Relaxed structures: P43212 SiO2(100) on R3m MoS2(0001)

2 cells of SiO2(100) on 14 of MoS2(0001), with [001] along [41-50]; the film is strained by −2.2% and −3.1% in the plane and +1.2% along its normal. The learned potential PET-MAD placed the film on the substrate, for up to three pairs of terminations. DFT then relaxed up to 6 Å on each side of the interface, with the rest of the substrate held and the rest of the film rigid, and the same atoms of each slab alone.

The strained slab of P43212 SiO2(100) alone (120 O and 60 Si atoms), relaxed in r2SCAN+rVV10:
180
Lattice="-1.5888 8.2555 0 -14.299 -2.7519 0 0 0 32" pbc="T T F"
O -4.998 2.657 6.738
O -12.235 0.859 7.014
O -14.411 -0.663 7.174
O -6.871 0.595 7.196
O -2.639 7.748 7.348
O -9.768 6.44 7.441
O -9.471 0.624 7.515
Si -13.738 0.698 7.456
O -2.596 1.711 7.585
Si -6.156 1.926 7.673
Si -8.113 -0.338 7.828
Si -1.181 0.92 7.865
Si -10.956 0.513 8.044
Si -3.892 2.517 7.955
O -7.224 3.035 8.141
O -14.471 1.886 8.173
O -11.269 -1.139 8.261
O -14.225 4.487 8.644
O -3.495 3.892 8.712
O -5.005 1.701 8.877
O -7.356 5.541 8.938
Si -13.107 5.644 9.026
O -11.229 1.851 9.06
O -9.429 3.806 9.219
Si -7.866 3.99 9.234
Si -14.793 3.112 9.265
O -11.832 4.649 9.254
O -4.71 6.125 9.328
O -7.888 -0.052 9.478
O -0.832 1.207 9.467
O -2.075 5.929 9.537
Si -6.223 6.466 9.456
Si -10.904 3.362 9.673
Si -3.443 5.131 9.708
O -4.998 -0.476 10.187
O -12.192 -1.958 10.34
O -10.195 -0.163 10.738
O -14.157 2.574 10.684
O -7.24 3.76 10.724
O -3.048 1.363 10.843
Si -8.581 0.017 10.906
Si -1.418 1.467 10.927
Si -11.652 -0.7 11.194
Si -4.491 0.754 11.187
O -12.721 0.5 11.296
O -10.922 3.276 11.293
O -3.705 4.733 11.255
O -5.644 1.817 11.447
O -1.045 3 11.357
O -8.306 1.49 11.537
Si -14.11 1.26 11.668
Si -7.07 2.504 11.735
O -7.955 -1.054 11.952
O -0.824 0.413 12.01
O -11.486 -1.442 12.561
O -4.337 -0.067 12.561
Si -10.773 3.784 12.82
Si -3.623 5.16 12.82
O -9.594 4.842 13.04
O -2.445 6.218 13.04
Si -9.091 6.339 13.247
Si -1.942 7.715 13.247
O -14.211 1.647 13.252
O -7.061 3.023 13.252
O -12.165 4.429 13.283
O -5.016 5.805 13.283
O -14.658 4.885 13.383
O -7.508 6.261 13.383
Si -13.238 5.584 13.575
Si -6.089 6.96 13.575
O -10.453 2.503 13.73
O -3.303 3.878 13.73
O -8.151 -1.332 14.599
O -1.002 0.044 14.599
Si -13.858 1.185 14.75
Si -6.708 2.561 14.75
O -12.28 1.052 14.936
O -5.131 2.428 14.936
O -14.432 -0.282 15.043
O -7.283 1.094 15.043
O -11.496 -2.114 15.076
O -4.347 -0.738 15.076
Si -10.844 1.72 15.082
Si -3.694 3.096 15.082
O -9.819 0.521 15.3
O -2.669 1.897 15.3
Si -8.331 -0.024 15.51
Si -1.182 1.352 15.51
O -14.452 2.269 15.767
O -7.302 3.645 15.767
O -10.844 2.688 16.366
O -3.695 4.064 16.366
Si -13.145 5.715 16.623
Si -5.996 7.091 16.623
O -14.322 4.657 16.843
O -7.173 6.033 16.843
O -8.106 -0.392 17.056
O -0.956 0.984 17.056
Si -14.825 3.16 17.05
Si -7.675 4.536 17.05
O -11.749 5.075 17.08
O -4.599 6.451 17.08
O -9.259 4.613 17.185
O -2.109 5.989 17.185
Si -10.679 3.918 17.379
Si -3.53 5.294 17.379
O -11.879 -1.261 17.535
O -4.73 0.115 17.535
O -14.177 2.577 18.403
O -7.028 3.952 18.403
Si -8.469 0.061 18.556
Si -1.319 1.437 18.556
O -10.047 0.188 18.736
O -2.898 1.563 18.736
Si -11.485 -0.477 18.885
Si -4.335 0.899 18.885
O -7.899 1.527 18.862
O -0.75 2.903 18.862
O -10.838 3.364 18.881
O -3.689 4.74 18.881
O -12.508 0.724 19.098
O -5.359 2.099 19.098
Si -13.994 1.27 19.315
Si -6.845 2.646 19.315
O -7.875 -1.026 19.572
O -0.725 0.35 19.572
O -11.576 -1.482 20.151
O -4.427 -0.106 20.151
Si -10.992 3.846 20.421
Si -3.843 5.221 20.421
O -12.52 4.296 20.77
O -9.963 5.038 20.814
O -5.37 5.671 20.77
O -2.814 6.414 20.814
O -14.208 1.616 20.888
O -7.058 2.992 20.888
Si -9.34 6.497 21.006
Si -2.191 7.873 21.006
Si -13.376 5.605 21.266
Si -6.227 6.981 21.266
O -10.565 2.576 21.371
O -3.416 3.952 21.371
O -14.928 5.115 21.426
O -7.779 6.491 21.426
O -8.814 -0.716 21.826
O -1.664 0.66 21.826
Si -13.98 1.465 22.473
Si -6.83 2.841 22.473
O -11.254 -2.161 22.702
O -4.105 -0.785 22.702
Si -8.655 0.48 22.817
Si -1.506 1.856 22.817
O -14.496 -0.037 22.881
O -7.346 1.339 22.881
O -12.455 1.583 22.891
Si -11.029 2.251 22.891
O -5.306 2.959 22.891
Si -3.879 3.627 22.891
O -14.907 2.506 23.236
O -7.757 3.882 23.236
O -9.521 5.855 23.311
O -2.372 7.231 23.311
O -9.964 1.115 23.449
O -2.815 2.491 23.449
O -11.035 3.587 23.758
O -3.885 4.963 23.758
Si -15.341 3.785 24.108
Si -8.191 5.162 24.108
Si -11.696 -2.129 24.319
Si -4.546 -0.753 24.319
O -14.074 4.659 24.449
Si -10.551 5.008 24.376
O -6.924 6.035 24.449
Si -3.402 6.384 24.376
O -12.512 -0.887 24.759
O -5.363 0.489 24.759
O -11.764 5.824 24.958
O -4.614 7.2 24.958
O -9.204 4.656 25.287
O -2.054 6.032 25.287

The interface (56 Mo, 120 O, 112 S and 60 Si atoms), relaxed in r2SCAN+rVV10:
348
Lattice="-1.5888 8.2555 0 -14.299 -2.7519 0 0 0 57.6" pbc="T T F"
S -12.712 -1.825 6.776
S -9.535 -1.825 6.776
S -14.301 0.926 6.776
S -11.123 0.926 6.776
S -7.946 0.927 6.776
S -4.768 0.926 6.776
S -1.591 0.927 6.776
S -12.712 3.678 6.776
S -9.535 3.678 6.776
S -6.357 3.678 6.776
S -3.18 3.678 6.776
S -7.946 6.43 6.776
S -4.768 6.43 6.776
S -1.591 6.43 6.776
Mo -12.713 0.008 8.33
Mo -9.535 0.009 8.33
Mo -6.358 0.009 8.33
Mo -3.18 0.009 8.33
Mo -0.002 0.009 8.33
Mo -14.301 2.76 8.33
Mo -11.124 2.76 8.33
Mo -7.946 2.76 8.33
Mo -4.769 2.76 8.33
Mo -1.591 2.76 8.33
Mo -12.713 5.512 8.33
Mo -9.535 5.512 8.33
Mo -6.358 5.512 8.33
Mo -3.18 5.512 8.33
S -12.712 -1.824 9.884
S -9.535 -1.824 9.884
S -14.301 0.928 9.884
S -11.123 0.928 9.884
S -7.946 0.928 9.884
S -4.768 0.928 9.884
S -1.591 0.928 9.884
S -12.712 3.679 9.884
S -9.535 3.679 9.884
S -6.357 3.679 9.884
S -3.179 3.679 9.884
S -7.946 6.431 9.884
S -4.768 6.431 9.884
S -1.591 6.431 9.884
S -12.71 0 12.919
S -9.533 0 12.919
S -6.355 0 12.919
S -3.178 0 12.919
S 0 0 12.919
S -14.299 2.752 12.919
S -11.121 2.752 12.919
S -7.944 2.752 12.919
S -4.766 2.752 12.919
S -1.589 2.752 12.919
S -12.71 5.504 12.919
S -9.533 5.504 12.919
S -6.355 5.504 12.919
S -3.178 5.504 12.919
Mo -14.299 -0.917 14.473
Mo -11.121 -0.917 14.473
Mo -7.944 -0.917 14.473
Mo -4.766 -0.917 14.473
Mo -12.71 1.835 14.473
Mo -9.533 1.835 14.473
Mo -6.355 1.835 14.473
Mo -3.178 1.835 14.473
Mo -14.299 4.586 14.473
Mo -11.121 4.586 14.473
Mo -7.944 4.586 14.473
Mo -4.766 4.586 14.473
Mo -1.589 4.586 14.473
Mo -3.178 7.338 14.473
S -12.71 0 16.028
S -9.533 0 16.028
S -6.355 0 16.028
S -3.178 0 16.028
S 0 0 16.028
S -14.299 2.752 16.028
S -11.121 2.752 16.028
S -7.944 2.752 16.028
S -4.766 2.752 16.028
S -1.589 2.752 16.028
S -12.71 5.504 16.028
S -9.533 5.504 16.028
S -6.355 5.504 16.028
S -3.178 5.504 16.028
S -14.299 -0.917 19.122
S -11.121 -0.917 19.122
S -7.944 -0.917 19.122
S -4.766 -0.917 19.122
S -12.71 1.835 19.122
S -9.533 1.835 19.122
S -6.355 1.835 19.122
S -3.178 1.835 19.122
S -14.299 4.586 19.122
S -11.121 4.586 19.122
S -7.944 4.586 19.122
S -4.766 4.586 19.122
S -1.589 4.586 19.122
S -3.178 7.338 19.122
Mo -12.71 -1.835 20.676
Mo -9.533 -1.835 20.676
Mo -14.299 0.917 20.676
Mo -11.121 0.917 20.676
Mo -7.944 0.917 20.676
Mo -4.766 0.917 20.676
Mo -1.589 0.917 20.676
Mo -12.71 3.669 20.676
Mo -9.533 3.669 20.676
Mo -6.355 3.669 20.676
Mo -3.178 3.669 20.676
Mo -7.944 6.421 20.676
Mo -4.766 6.421 20.676
Mo -1.589 6.421 20.676
S -14.299 -0.917 22.231
S -11.121 -0.917 22.231
S -7.944 -0.917 22.231
S -4.766 -0.917 22.231
S -12.71 1.835 22.231
S -9.533 1.835 22.231
S -6.355 1.835 22.231
S -3.178 1.835 22.231
S -14.299 4.586 22.231
S -11.121 4.586 22.231
S -7.944 4.586 22.231
S -4.766 4.586 22.231
S -1.589 4.586 22.231
S -3.178 7.338 22.231
S -7.916 0.896 25.248
S -6.336 3.648 25.25
S -12.692 -1.862 25.274
S -14.274 0.897 25.266
S -11.109 0.893 25.255
S -4.741 0.891 25.254
S -1.564 0.886 25.267
S -12.693 3.64 25.275
S -9.523 3.642 25.264
S -3.16 3.65 25.256
S -11.107 6.38 25.256
S -7.926 6.394 25.26
S -4.744 6.396 25.26
S -1.561 6.397 25.278
Mo -12.687 -0.025 26.818
Mo -9.509 -0.032 26.781
Mo -6.329 -0.024 26.8
Mo -3.161 -0.03 26.81
Mo -14.273 2.724 26.829
Mo -11.105 2.72 26.82
Mo -7.924 2.733 26.798
Mo -4.751 2.727 26.804
Mo -1.572 2.73 26.798
Mo -15.865 5.48 26.822
Mo -12.691 5.476 26.82
Mo -9.515 5.478 26.808
Mo -6.336 5.478 26.803
Mo -3.159 5.479 26.811
S -11.076 0.872 28.349
S -7.927 0.89 28.346
S -6.341 3.647 28.345
S -12.687 -1.859 28.381
S -14.288 0.881 28.36
S -4.747 0.892 28.354
S -1.573 0.898 28.37
S -12.684 3.648 28.38
S -9.509 3.643 28.368
S -3.161 3.641 28.356
S -11.099 6.4 28.363
S -7.924 6.399 28.365
S -4.75 6.392 28.367
S -1.572 6.393 28.38
O -12.554 1.651 30.382
O -4.921 2.782 30.521
O -12.744 6.1 31.341
O -5.539 7.417 31.388
O -14.083 -0.235 31.602
O -6.843 1.085 31.582
Si -12.823 0.929 31.704
Si -5.547 2.177 31.776
O -9.083 -0.414 31.973
O -1.965 0.964 32.051
Si -10.65 -1.088 32.315
Si -7.601 -0.08 32.269
Si -0.474 1.308 32.268
Si -3.487 0.204 32.406
O -11.602 0.236 32.553
O -4.478 1.458 32.811
O -6.332 3.255 32.789
O -13.546 1.9 32.865
O -11.349 3.457 33.345
O -4.256 4.892 33.341
O -13.951 -2.205 33.394
O -6.797 -0.848 33.401
O -9.189 4.966 33.718
O -2.041 6.383 33.73
Si -12.794 2.915 33.831
Si -5.71 4.247 33.841
O -10.364 -1.591 33.885
O -3.129 -0.353 33.941
Si -2.812 5.043 33.865
O -13.768 4.184 34.111
O -6.637 5.517 34.147
Si -10.117 3.787 34.349
Si -15.235 4.737 34.278
Si -8.145 6.057 34.275
O -9.19 2.443 34.536
O -2.101 3.868 34.599
O -5.319 3.49 35.235
O -12.545 2.182 35.273
Si -10.357 -1.036 35.366
Si -3.195 0.297 35.383
O -2.014 1.41 35.521
O -9.148 0.019 35.577
O -11.757 -0.348 35.822
O -14.271 0.236 35.813
Si -8.713 1.542 35.793
O -7.106 1.584 35.834
Si -1.556 2.898 35.824
O -15.528 5.021 35.834
O -8.353 6.412 35.839
O -4.579 0.976 35.877
Si -12.795 0.84 36.108
Si -5.641 2.171 36.115
O -11.674 5.977 36.37
O -4.431 7.328 36.387
O -9.383 2.062 37.178
O -2.233 3.438 37.178
Si -15.091 4.578 37.332
Si -7.942 5.954 37.332
O -13.513 4.451 37.511
O -6.363 5.827 37.511
O -8.511 4.487 37.637
O -1.361 5.863 37.637
O -12.721 1.275 37.656
O -5.572 2.651 37.656
Si -12.075 5.116 37.66
Si -4.926 6.492 37.66
O -11.051 3.915 37.873
O -3.902 5.291 37.873
Si -9.565 3.369 38.09
Si -2.416 4.745 38.09
O -14.097 -2.591 38.347
O -6.947 -1.215 38.347
O -12.074 6.081 38.945
O -4.924 7.457 38.945
Si -12.787 0.855 39.204
Si -5.638 2.23 39.204
O -13.966 -0.203 39.424
O -6.816 1.173 39.424
Si -14.468 -1.7 39.631
Si -7.319 -0.324 39.631
O -9.349 2.992 39.636
O -2.199 4.368 39.636
O -11.395 0.209 39.667
O -4.245 1.585 39.667
O -8.902 -0.246 39.767
O -1.752 1.13 39.767
Si -10.321 -0.945 39.959
Si -3.172 0.431 39.959
O -13.107 2.136 40.114
O -5.957 3.512 40.114
O -13.82 -2.284 40.983
O -6.67 -0.909 40.983
Si -9.702 3.454 41.134
Si -2.553 4.83 41.134
O -11.28 3.586 41.32
O -4.13 4.962 41.32
O -9.128 4.921 41.427
O -1.978 6.297 41.427
O -10.475 -1.502 41.46
O -3.325 -0.127 41.46
Si -12.716 2.919 41.466
Si -5.566 4.295 41.466
O -13.741 4.118 41.683
O -6.591 5.494 41.683
Si -15.228 4.663 41.893
Si -8.079 6.039 41.893
O -9.108 2.37 42.151
O -1.958 3.746 42.151
O -12.716 1.951 42.749
O -5.566 3.327 42.749
Si -10.415 -1.076 43.007
Si -3.265 0.299 43.007
O -9.237 -0.018 43.227
O -2.088 1.358 43.227
Si -8.735 1.479 43.434
Si -1.586 2.855 43.434
O -15.454 5.031 43.44
O -8.304 6.406 43.44
O -11.811 -0.436 43.464
O -4.662 0.94 43.464
O -14.301 0.026 43.569
O -7.152 1.402 43.569
Si -12.88 0.721 43.763
Si -5.731 2.097 43.763
O -11.681 5.9 43.919
O -4.531 7.276 43.919
O -9.488 2.059 44.733
O -2.338 3.435 44.733
Si -15.207 4.605 44.969
Si -8.057 5.981 44.969
O -8.561 4.47 45.209
O -1.412 5.846 45.209
O -12.644 1.278 45.269
O -5.495 2.654 45.269
O -13.623 4.647 45.302
Si -12.113 5.151 45.267
O -6.474 6.023 45.302
Si -4.964 6.527 45.267
O -11.127 3.948 45.58
O -3.977 5.324 45.58
Si -9.619 3.347 45.703
Si -2.47 4.723 45.703
O -7.246 -1.222 45.92
O -0.097 0.154 45.92
O -10.401 -1.993 46.498
O -3.251 -0.617 46.498
Si -12.768 0.889 46.815
Si -5.618 2.265 46.815
O -13.853 -0.254 46.988
O -6.703 1.122 46.988
Si -10.123 -0.644 47.224
Si -2.973 0.732 47.224
O -9.404 2.789 47.164
O -2.255 4.165 47.164
Si -14.302 -1.765 47.313
Si -7.153 -0.389 47.313
O -11.303 0.36 47.383
O -4.153 1.736 47.383
O -13.057 2.205 47.701
O -5.908 3.581 47.701
O -8.736 -0.277 47.803
O -1.586 1.099 47.803
O -13.363 -2.398 48.411
O -6.214 -1.022 48.411
O -8.943 4.939 48.493
O -1.794 6.315 48.493
Si -9.34 3.359 48.727
Si -2.191 4.735 48.727
Si -12.56 3.207 48.831
Si -5.41 4.583 48.831
O -11.047 3.425 49.068
O -3.897 4.801 49.068
Si -15.266 4.587 49.486
Si -8.117 5.963 49.486
O -13.649 4.015 49.57
O -6.5 5.391 49.57
O -8.499 2.507 49.678
O -1.349 3.883 49.678
O -8.735 6.332 50.834
O -1.586 7.708 50.834

The strained slab of P43212 SiO2(100) alone (120 O and 60 Si atoms), relaxed in r2SCAN+rVV10:
180
Lattice="-1.5888 8.2555 0 -14.299 -2.7519 0 0 0 34.56" pbc="T T F"
O -12.642 1.697 7.124
O -5.057 2.827 7.297
O -6.836 0.882 8.235
O -13.967 -0.489 8.255
Si -12.743 0.704 8.26
O -5.204 7.181 8.302
O -8.781 -1.203 8.486
Si -5.636 2.038 8.457
O -11.434 -0.23 8.683
O -1.965 1.014 9.006
Si -7.731 -0.061 9.108
Si -0.443 1.201 9.068
Si -3.464 0.115 9.238
Si -10.038 -0.561 9.334
O -4.548 1.305 9.497
O -6.459 3.025 9.637
O -9.067 0.717 9.803
O -13.193 1.403 9.757
O -13.868 -2.391 10.118
O -11.359 3.378 10.104
O -4.359 4.75 10.082
O -6.828 -0.788 10.281
Si -12.76 2.652 10.614
Si -5.81 4.101 10.579
O -9.329 5.06 10.563
O -2.173 6.299 10.61
O -10.367 -1.464 10.685
Si -9.924 3.632 10.663
O -13.86 3.835 10.748
Si -2.949 4.947 10.662
O -3.157 -0.354 10.824
O -6.748 5.381 10.871
Si -15.254 4.561 11.055
Si -8.146 6.121 11.076
O -2.195 3.799 11.414
O -9.203 2.638 11.604
O -5.387 3.464 12.041
O -12.389 2.13 12.114
Si -10.374 -1.057 12.233
Si -3.165 0.297 12.249
O -1.946 1.377 12.402
O -9.211 0.02 12.511
O -14.285 0.336 12.602
Si -1.57 2.899 12.647
O -15.402 4.938 12.616
O -11.807 -0.439 12.69
O -4.536 0.998 12.75
Si -8.682 1.51 12.676
O -7.091 1.523 12.68
O -8.341 6.363 12.669
Si -12.785 0.813 12.962
Si -5.631 2.16 12.956
O -11.668 5.891 13.143
O -4.4 7.325 13.249
O -9.367 2.051 14.021
O -2.218 3.427 14.021
Si -15.076 4.567 14.174
Si -7.926 5.943 14.174
O -13.497 4.44 14.353
O -6.348 5.816 14.353
O -12.706 1.264 14.498
O -5.556 2.64 14.498
O -8.495 4.476 14.48
Si -12.06 5.105 14.503
O -1.346 5.852 14.48
Si -4.91 6.481 14.503
O -11.036 3.904 14.716
O -3.886 5.28 14.716
Si -9.55 3.357 14.933
Si -2.4 4.733 14.933
O -14.081 -2.602 15.19
O -6.932 -1.226 15.19
O -12.058 6.07 15.788
O -4.909 7.446 15.788
Si -12.772 0.843 16.047
Si -5.622 2.219 16.047
O -13.95 -0.214 16.266
O -6.801 1.162 16.266
Si -14.453 -1.711 16.473
Si -7.303 -0.335 16.473
O -11.379 0.198 16.51
O -4.23 1.574 16.51
O -9.333 2.981 16.478
O -2.184 4.357 16.478
O -8.887 -0.257 16.61
O -1.737 1.119 16.61
Si -10.306 -0.956 16.802
Si -3.156 0.42 16.802
O -13.092 2.125 16.957
O -5.942 3.501 16.957
O -13.804 -2.296 17.826
O -6.655 -0.92 17.826
Si -9.687 3.443 17.977
Si -2.537 4.819 17.977
O -11.264 3.575 18.163
O -4.115 4.951 18.163
O -10.459 -1.514 18.303
O -3.31 -0.138 18.303
Si -12.7 2.907 18.309
Si -5.551 4.283 18.309
O -9.112 4.91 18.269
O -1.963 6.286 18.269
O -13.725 4.107 18.526
O -6.576 5.483 18.526
Si -15.213 4.652 18.736
Si -8.064 6.028 18.736
O -9.093 2.359 18.994
O -1.943 3.735 18.994
O -12.7 1.94 19.592
O -5.551 3.316 19.592
Si -10.399 -1.088 19.849
Si -3.25 0.288 19.849
O -9.222 -0.029 20.07
O -2.072 1.347 20.07
O -11.796 -0.447 20.307
O -4.646 0.929 20.307
Si -8.72 1.467 20.277
Si -1.57 2.843 20.277
O -15.438 5.019 20.283
O -8.289 6.395 20.283
O -14.286 0.014 20.412
O -7.136 1.39 20.412
Si -12.865 0.71 20.605
Si -5.715 2.086 20.605
O -11.665 5.889 20.762
O -4.516 7.265 20.762
O -9.472 2.047 21.576
O -2.323 3.423 21.576
Si -15.191 4.594 21.811
Si -8.042 5.969 21.811
O -12.629 1.267 22.112
O -5.479 2.643 22.112
O -8.546 4.459 22.051
O -13.608 4.636 22.145
Si -12.098 5.14 22.109
O -1.396 5.835 22.051
O -6.458 6.012 22.145
Si -4.948 6.516 22.109
O -11.112 3.937 22.422
O -3.962 5.313 22.422
Si -9.604 3.336 22.546
Si -2.454 4.712 22.546
O -7.231 -1.234 22.763
O -0.082 0.142 22.763
O -11.974 6.251 23.341
O -4.824 7.627 23.341
Si -12.752 0.878 23.658
Si -5.603 2.253 23.658
O -13.837 -0.265 23.83
O -6.688 1.111 23.83
O -9.389 2.778 24.007
O -2.24 4.154 24.007
Si -10.107 -0.655 24.066
Si -2.958 0.721 24.066
Si -14.287 -1.776 24.156
Si -7.138 -0.4 24.156
O -11.287 0.349 24.226
O -4.138 1.725 24.226
O -13.042 2.194 24.543
O -5.893 3.569 24.543
O -8.721 -0.288 24.646
O -1.571 1.088 24.646
O -13.348 -2.409 25.254
O -6.198 -1.033 25.254
O -8.928 4.928 25.336
O -1.778 6.303 25.336
Si -9.325 3.347 25.569
Si -2.175 4.723 25.569
Si -12.545 3.196 25.674
Si -5.395 4.571 25.674
O -11.031 3.413 25.911
O -3.882 4.789 25.911
Si -15.251 4.576 26.328
Si -8.101 5.952 26.328
O -13.634 4.004 26.413
O -6.484 5.38 26.413
O -8.484 2.496 26.52
O -1.334 3.872 26.52
O -8.72 6.321 27.677
O -1.57 7.697 27.677
